Relaxed structures: Fm-3m RbF(100) on Fm-3m RbBr(100)

8 cells of RbF(100) on 5 of RbBr(100), with [010] along [01-3]; the film is strained by −3.0% and −3.0% in the plane and +1.5% along its normal. The learned potential PET-MAD placed the film on the substrate, for up to three pairs of terminations. DFT then relaxed up to 6 Å on each side of the interface, with the rest of the substrate held and the rest of the film rigid, and the same atoms of each slab alone.

The interface (30 Br, 56 F and 86 Rb atoms), relaxed in r2SCAN+rVV10:
172
Lattice="4.8483 9.6966 0 -9.6966 4.8483 0 0 0 51.2" pbc="T T F"
Rb -2.424 2.425 6.886
Br -4.849 4.847 6.885
Br -0.001 4.847 6.885
Rb -7.272 7.273 6.886
Rb -2.424 7.273 6.886
Rb 2.424 7.273 6.886
Br -4.85 9.696 6.885
Br -0.001 9.696 6.885
Br 4.847 9.696 6.885
Rb -2.424 12.121 6.886
Br -2.429 2.424 10.308
Rb -9.685 4.857 10.3
Rb -4.837 4.857 10.3
Rb 0.011 4.857 10.3
Br -7.277 7.273 10.308
Br -2.429 7.273 10.308
Br 2.419 7.273 10.308
Rb -4.837 9.705 10.3
Rb 0.011 9.705 10.3
Br -2.429 12.121 10.308
Br 0 0 13.74
Rb -2.424 2.424 13.74
Br -4.848 4.848 13.74
Br 0 4.848 13.74
Rb -7.272 7.272 13.74
Rb -2.424 7.272 13.74
Rb 2.424 7.272 13.74
Br -4.848 9.697 13.74
Br 0 9.697 13.74
Rb -2.424 12.121 13.74
Rb 0 0 17.168
Br -2.424 2.424 17.168
Rb -4.848 4.848 17.168
Rb 0 4.848 17.168
Br -7.272 7.272 17.168
Br -2.424 7.272 17.168
Br 2.424 7.272 17.168
Rb -4.848 9.697 17.168
Rb 0 9.697 17.168
Br -2.424 12.121 17.168
Br 0.007 4.847 20.53
Rb -2.419 12.117 20.512
Rb -2.433 2.408 20.606
Rb -7.253 7.254 20.608
Rb -2.432 7.286 20.61
Rb 2.447 7.284 20.611
Br -4.833 4.845 20.658
Br -9.69 4.856 20.659
Br -4.853 9.692 20.661
Br 0.007 9.683 20.657
Rb 0.008 4.841 23.796
Br -2.412 12.116 23.814
Br -2.385 2.429 24.06
Rb -4.946 4.838 24.138
Br -2.4 7.244 24.069
Br -7.271 7.296 24.061
Br 2.41 7.256 24.069
Rb -4.729 9.699 24.144
Rb 0.009 9.804 24.137
Rb -4.825 14.435 24.14
F -5.847 4.795 26.984
F -3.769 9.776 26.995
F -0.029 10.755 26.99
F -4.745 13.527 26.987
Rb -4.799 7.282 27.187
Rb 2.466 9.725 27.183
Rb -2.388 12.136 27.155
Rb -3.475 3.466 27.259
Rb -8.25 6.196 27.264
Rb -1.361 8.383 27.264
Rb -6.134 11.121 27.268
Rb 0.056 4.875 27.434
F -1.012 2.38 27.504
F -2.446 5.922 27.514
F 1.107 7.378 27.518
F -7.145 8.654 27.507
Rb -5.964 4.843 30.021
Rb -3.656 9.728 30.024
Rb 0.02 10.865 30.01
F -2.387 12.134 30.034
Rb -4.79 13.411 30.028
F -3.601 3.561 30.107
F -8.353 6.077 30.112
F -4.809 7.284 30.07
F -1.264 8.502 30.11
F 2.466 9.719 30.069
F -6.017 11.018 30.113
Rb -1.127 2.421 30.175
F 0.045 4.869 30.178
Rb -2.409 6.03 30.181
Rb 1.209 7.32 30.183
Rb -7.204 8.547 30.177
F -1.171 2.436 32.936
Rb -3.596 3.648 32.936
F -6.02 4.86 32.936
Rb 0.041 4.86 32.936
Rb -8.444 6.072 32.936
F -2.383 6.072 32.936
Rb -4.808 7.285 32.936
F 1.253 7.285 32.936
F -7.232 8.497 32.936
Rb -1.171 8.497 32.936
F -3.595 9.709 32.936
Rb 2.465 9.709 32.936
Rb -6.02 10.921 32.936
F 0.041 10.921 32.936
Rb -2.383 12.133 32.936
F -4.808 13.345 32.936
Rb -1.171 2.436 35.772
F -3.596 3.648 35.772
Rb -6.02 4.86 35.772
F 0.041 4.86 35.772
F -8.444 6.072 35.772
Rb -2.383 6.072 35.772
F -4.808 7.285 35.772
Rb 1.253 7.285 35.772
Rb -7.232 8.497 35.772
F -1.171 8.497 35.772
Rb -3.595 9.709 35.772
F 2.465 9.709 35.772
F -6.02 10.921 35.772
Rb 0.041 10.921 35.772
F -2.383 12.133 35.772
Rb -4.808 13.345 35.772
F -1.171 2.436 38.608
Rb -3.596 3.648 38.608
F -6.02 4.86 38.608
Rb 0.041 4.86 38.608
Rb -8.444 6.072 38.608
F -2.383 6.072 38.608
Rb -4.808 7.285 38.608
F 1.253 7.285 38.608
F -7.232 8.497 38.608
Rb -1.171 8.497 38.608
F -3.595 9.709 38.608
Rb 2.465 9.709 38.608
Rb -6.02 10.921 38.608
F 0.041 10.921 38.608
Rb -2.383 12.133 38.608
F -4.808 13.345 38.608
Rb -1.164 2.444 41.439
Rb -6.012 4.869 41.439
Rb -2.376 6.081 41.439
Rb 1.26 7.293 41.439
Rb -7.224 8.505 41.439
Rb -3.588 9.717 41.439
Rb 0.048 10.929 41.439
Rb -4.8 13.353 41.439
F -3.591 3.657 41.474
F 0.045 4.869 41.474
F -8.44 6.081 41.474
F -4.803 7.293 41.474
F -1.167 8.505 41.474
F 2.469 9.717 41.474
F -6.016 10.929 41.474
F -2.379 12.141 41.474
F -1.174 2.438 44.224
F -6.022 4.863 44.224
F -2.386 6.075 44.224
F 1.25 7.287 44.224
F -7.234 8.499 44.224
F -3.598 9.711 44.224
F 0.038 10.923 44.224
F -4.81 13.347 44.224
Rb -3.596 3.651 44.29
Rb 0.04 4.863 44.29
Rb -8.445 6.075 44.29
Rb -4.808 7.287 44.29
Rb -1.172 8.499 44.29
Rb 2.464 9.711 44.29
Rb -6.02 10.923 44.29
Rb -2.384 12.135 44.29

The strained slab of Fm-3m RbF(100) alone (56 F and 56 Rb atoms), relaxed in r2SCAN+rVV10:
112
Lattice="4.8483 9.6966 0 -9.6966 4.8483 0 0 0 30.24" pbc="T T F"
Rb -3.595 3.647 6.602
Rb 0.042 4.859 6.602
Rb -8.443 6.071 6.602
Rb -4.807 7.283 6.602
Rb -1.17 8.495 6.602
Rb 2.466 9.707 6.602
Rb -6.019 10.919 6.602
Rb -2.382 12.131 6.602
F -1.172 2.434 6.667
F -6.02 4.859 6.667
F -2.384 6.071 6.667
F 1.252 7.283 6.667
F -7.232 8.495 6.667
F -3.596 9.707 6.667
F 0.04 10.919 6.667
F -4.808 13.343 6.667
F -3.596 3.647 9.423
F 0.04 4.859 9.423
F -8.444 6.071 9.423
F -4.808 7.283 9.423
F -1.172 8.495 9.423
F 2.464 9.707 9.423
F -6.02 10.919 9.423
F -2.384 12.131 9.423
Rb -1.17 2.434 9.455
Rb -6.018 4.858 9.455
Rb -2.382 6.07 9.455
Rb 1.254 7.282 9.455
Rb -7.23 8.494 9.455
Rb -3.594 9.706 9.455
Rb 0.042 10.918 9.455
Rb -4.806 13.342 9.455
F -1.169 2.432 12.285
Rb -3.593 3.644 12.285
F -6.018 4.856 12.285
Rb 0.043 4.856 12.285
Rb -8.442 6.069 12.285
F -2.381 6.069 12.285
Rb -4.806 7.281 12.285
F 1.255 7.281 12.285
F -7.23 8.493 12.285
Rb -1.169 8.493 12.285
F -3.593 9.705 12.285
Rb 2.467 9.705 12.285
Rb -6.018 10.917 12.285
F 0.043 10.917 12.285
Rb -2.381 12.129 12.285
F -4.805 13.341 12.285
Rb -1.169 2.432 15.12
F -3.593 3.644 15.12
Rb -6.018 4.856 15.12
F 0.043 4.856 15.12
F -8.442 6.069 15.12
Rb -2.381 6.069 15.12
F -4.806 7.281 15.12
Rb 1.255 7.281 15.12
Rb -7.23 8.493 15.12
F -1.169 8.493 15.12
Rb -3.593 9.705 15.12
F 2.467 9.705 15.12
F -6.018 10.917 15.12
Rb 0.043 10.917 15.12
F -2.381 12.129 15.12
Rb -4.805 13.341 15.12
F -1.169 2.432 17.956
Rb -3.593 3.644 17.956
F -6.018 4.856 17.956
Rb 0.043 4.856 17.956
Rb -8.442 6.069 17.956
F -2.381 6.069 17.956
Rb -4.806 7.281 17.956
F 1.255 7.281 17.956
F -7.23 8.493 17.956
Rb -1.169 8.493 17.956
F -3.593 9.705 17.956
Rb 2.467 9.705 17.956
Rb -6.018 10.917 17.956
F 0.043 10.917 17.956
Rb -2.381 12.129 17.956
F -4.805 13.341 17.956
Rb -1.162 2.441 20.787
F -3.589 3.653 20.822
Rb -6.01 4.865 20.787
F 0.047 4.865 20.822
F -8.438 6.077 20.822
Rb -2.374 6.077 20.787
F -4.801 7.289 20.822
Rb 1.262 7.289 20.787
Rb -7.222 8.501 20.787
F -1.165 8.501 20.822
Rb -3.586 9.713 20.787
F 2.471 9.713 20.822
F -6.013 10.925 20.822
Rb 0.05 10.925 20.787
F -2.377 12.137 20.822
Rb -4.798 13.349 20.787
F -1.171 2.435 23.573
Rb -3.594 3.647 23.638
F -6.02 4.859 23.573
Rb 0.042 4.859 23.638
Rb -8.442 6.071 23.638
F -2.384 6.071 23.573
Rb -4.806 7.283 23.638
F 1.253 7.283 23.573
F -7.232 8.495 23.573
Rb -1.17 8.495 23.638
F -3.596 9.707 23.573
Rb 2.466 9.707 23.638
Rb -6.018 10.919 23.638
F 0.04 10.919 23.573
Rb -2.382 12.131 23.638
F -4.808 13.343 23.573
